Relaxed surfaces of YPd4AgHg (Cmmm)

Miller indices refer to the conventional cell with roughly a = 4.2 Å, b = 28.3 Å, c = 4.1 Å. A slab's termination, or an adsorbate's site, needn't be the most stable one. Unless it was free, the lattice is the bulk crystal's, which may come from another functional.

A (010) slab (2 Ag, 2 Hg, 8 Pd and 2 Y atoms), relaxed in RPBE:
14
Lattice="4.0317 0 0 0 4.2498 0 0 0 28.1372" pbc="T T F"
Hg 0 2.125 7.547
Pd 2.016 0 7.849
Ag 0 0 9.8
Pd 2.016 2.125 9.836
Pd 2.016 0 11.943
Y 0 2.125 12.01
Pd 0 0 14.069
Pd 2.016 2.125 14.069
Y 0 2.125 16.127
Pd 2.016 0 16.194
Ag 0 0 18.337
Pd 2.016 2.125 18.301
Pd 2.016 0 20.288
Hg 0 2.125 20.59

A (010) slab with O added as an adsorbate (8 Ag, 8 Hg, 1 O, 32 Pd and 8 Y atoms), relaxed in RPBE with the first 32 atoms held:
57
Lattice="0 8.4997 0 -8.0634 -4.2498 0 0 0 28.1372" pbc="T T F"
Hg -4.032 -2.125 6.297
Hg -4.032 2.125 6.297
Hg 0 2.125 6.297
Hg 0 6.375 6.297
Pd -6.048 0 6.599
Pd -2.016 0 6.599
Pd -6.048 4.25 6.599
Pd -2.016 4.25 6.599
Pd -6.048 -2.125 8.586
Ag -4.032 0 8.55
Ag 0 0 8.55
Pd -6.048 2.125 8.586
Pd -2.016 2.125 8.586
Ag -4.032 4.25 8.55
Ag 0 4.25 8.55
Pd -2.016 6.375 8.586
Pd -6.048 0 10.693
Pd -2.016 0 10.693
Pd -6.048 4.25 10.693
Pd -2.016 4.25 10.693
Y -4.032 -2.125 10.76
Y -4.032 2.125 10.76
Y 0 2.125 10.76
Y 0 6.375 10.76
Pd -6.048 -2.125 12.819
Pd -4.032 0 12.819
Pd 0 0 12.819
Pd -6.048 2.125 12.819
Pd -2.016 2.125 12.819
Pd -4.032 4.25 12.819
Pd 0 4.25 12.819
Pd -2.016 6.375 12.819
Y -8.062 -2.125 14.88
Y -4.043 -2.125 14.881
Pd -6.048 0 14.929
Pd -2.016 -0.016 14.924
Y -8.052 2.125 14.881
Y -4.033 2.125 14.88
Pd -6.048 4.25 14.929
Pd -2.016 4.266 14.924
Pd -2.016 2.125 17.027
Pd -2.016 6.375 17.033
Pd -6.049 -2.125 17.051
Ag -8.056 0.015 17.086
Ag -4.039 -0.015 17.086
Pd -6.046 2.125 17.051
Ag -8.056 4.234 17.086
Ag -4.039 4.265 17.086
Pd -6.048 0 19.037
Pd -2.016 0.077 19.039
Pd -6.048 4.249 19.037
Pd -2.016 4.173 19.039
Hg -4.018 2.125 19.312
Hg -0.014 2.125 19.312
O -2.018 6.375 19.29
Hg -4.394 -2.125 19.627
Hg -7.705 2.125 19.623

A (010) slab with O added as an adsorbate (8 Ag, 8 Hg, 1 O, 32 Pd and 8 Y atoms), relaxed in RPBE with the first 32 atoms held:
57
Lattice="0 8.4997 0 -8.0634 -4.2498 0 0 0 28.1372" pbc="T T F"
Hg -4.032 -2.125 6.297
Hg -4.032 2.125 6.297
Hg 0 2.125 6.297
Hg 0 6.375 6.297
Pd -6.048 0 6.599
Pd -2.016 0 6.599
Pd -6.048 4.25 6.599
Pd -2.016 4.25 6.599
Pd -6.048 -2.125 8.586
Ag -4.032 0 8.55
Ag 0 0 8.55
Pd -6.048 2.125 8.586
Pd -2.016 2.125 8.586
Ag -4.032 4.25 8.55
Ag 0 4.25 8.55
Pd -2.016 6.375 8.586
Pd -6.048 0 10.693
Pd -2.016 0 10.693
Pd -6.048 4.25 10.693
Pd -2.016 4.25 10.693
Y -4.032 -2.125 10.76
Y -4.032 2.125 10.76
Y 0 2.125 10.76
Y 0 6.375 10.76
Pd -6.048 -2.125 12.819
Pd -4.032 0 12.819
Pd 0 0 12.819
Pd -6.048 2.125 12.819
Pd -2.016 2.125 12.819
Pd -4.032 4.25 12.819
Pd 0 4.25 12.819
Pd -2.016 6.375 12.819
Pd -6.054 0 14.923
Pd -2.01 0 14.923
Y -8.063 2.125 14.884
Y -4.032 2.129 14.887
Y -0.001 2.125 14.884
Pd -6.049 4.25 14.935
Pd -2.014 4.25 14.935
Y -4.032 6.371 14.886
Pd -6.053 -2.113 17.037
Pd -6.052 2.112 17.042
Pd -2.012 2.112 17.042
Pd -2.011 6.387 17.037
Ag -8.041 0 17.102
Ag -4.032 -0.001 17.073
Ag -0.023 0 17.102
Ag -4.032 4.25 17.097
Pd -6.03 -0.008 19.113
Pd -2.034 -0.008 19.113
Pd -6.093 4.256 19.061
Pd -1.97 4.256 19.061
Hg -8.06 2.126 19.302
Hg -0.003 2.126 19.302
Hg -4.032 2.315 19.367
Hg -4.032 6.203 19.363
O -4.032 0.036 20.058

A (010) slab (8 Ag, 8 Hg, 32 Pd and 8 Y atoms), relaxed in RPBE with the first 32 atoms held:
56
Lattice="0 8.4997 0 -8.0634 -4.2498 0 0 0 28.1372" pbc="T T F"
Hg -4.032 -2.125 6.297
Hg -4.032 2.125 6.297
Hg 0 2.125 6.297
Hg 0 6.375 6.297
Pd -6.048 0 6.599
Pd -2.016 0 6.599
Pd -6.048 4.25 6.599
Pd -2.016 4.25 6.599
Pd -6.048 -2.125 8.586
Ag -4.032 0 8.55
Ag 0 0 8.55
Pd -6.048 2.125 8.586
Pd -2.016 2.125 8.586
Ag -4.032 4.25 8.55
Ag 0 4.25 8.55
Pd -2.016 6.375 8.586
Pd -6.048 0 10.693
Pd -2.016 0 10.693
Pd -6.048 4.25 10.693
Pd -2.016 4.25 10.693
Y -4.032 -2.125 10.76
Y -4.032 2.125 10.76
Y 0 2.125 10.76
Y 0 6.375 10.76
Pd -6.048 -2.125 12.819
Pd -4.032 0 12.819
Pd 0 0 12.819
Pd -6.048 2.125 12.819
Pd -2.016 2.125 12.819
Pd -4.032 4.25 12.819
Pd 0 4.25 12.819
Pd -2.016 6.375 12.819
Y -4.032 -2.125 14.875
Pd -6.047 0 14.934
Pd -2.016 -0.001 14.934
Y -4.032 2.125 14.875
Y 0 2.125 14.875
Pd -6.047 4.25 14.934
Pd -2.016 4.25 14.934
Y 0 6.375 14.875
Pd -6.047 -2.125 17.04
Pd -6.048 2.125 17.04
Pd -2.016 2.125 17.039
Pd -2.016 6.375 17.04
Ag -4.031 0 17.081
Ag -0.001 0 17.081
Ag -4.031 4.25 17.081
Ag -0.001 4.25 17.081
Pd -6.047 0 19.035
Pd -2.016 0 19.035
Pd -6.047 4.25 19.035
Pd -2.016 4.25 19.035
Hg -4.031 -2.125 19.31
Hg -4.032 2.125 19.309
Hg 0.001 2.125 19.309
Hg -0.001 6.375 19.31
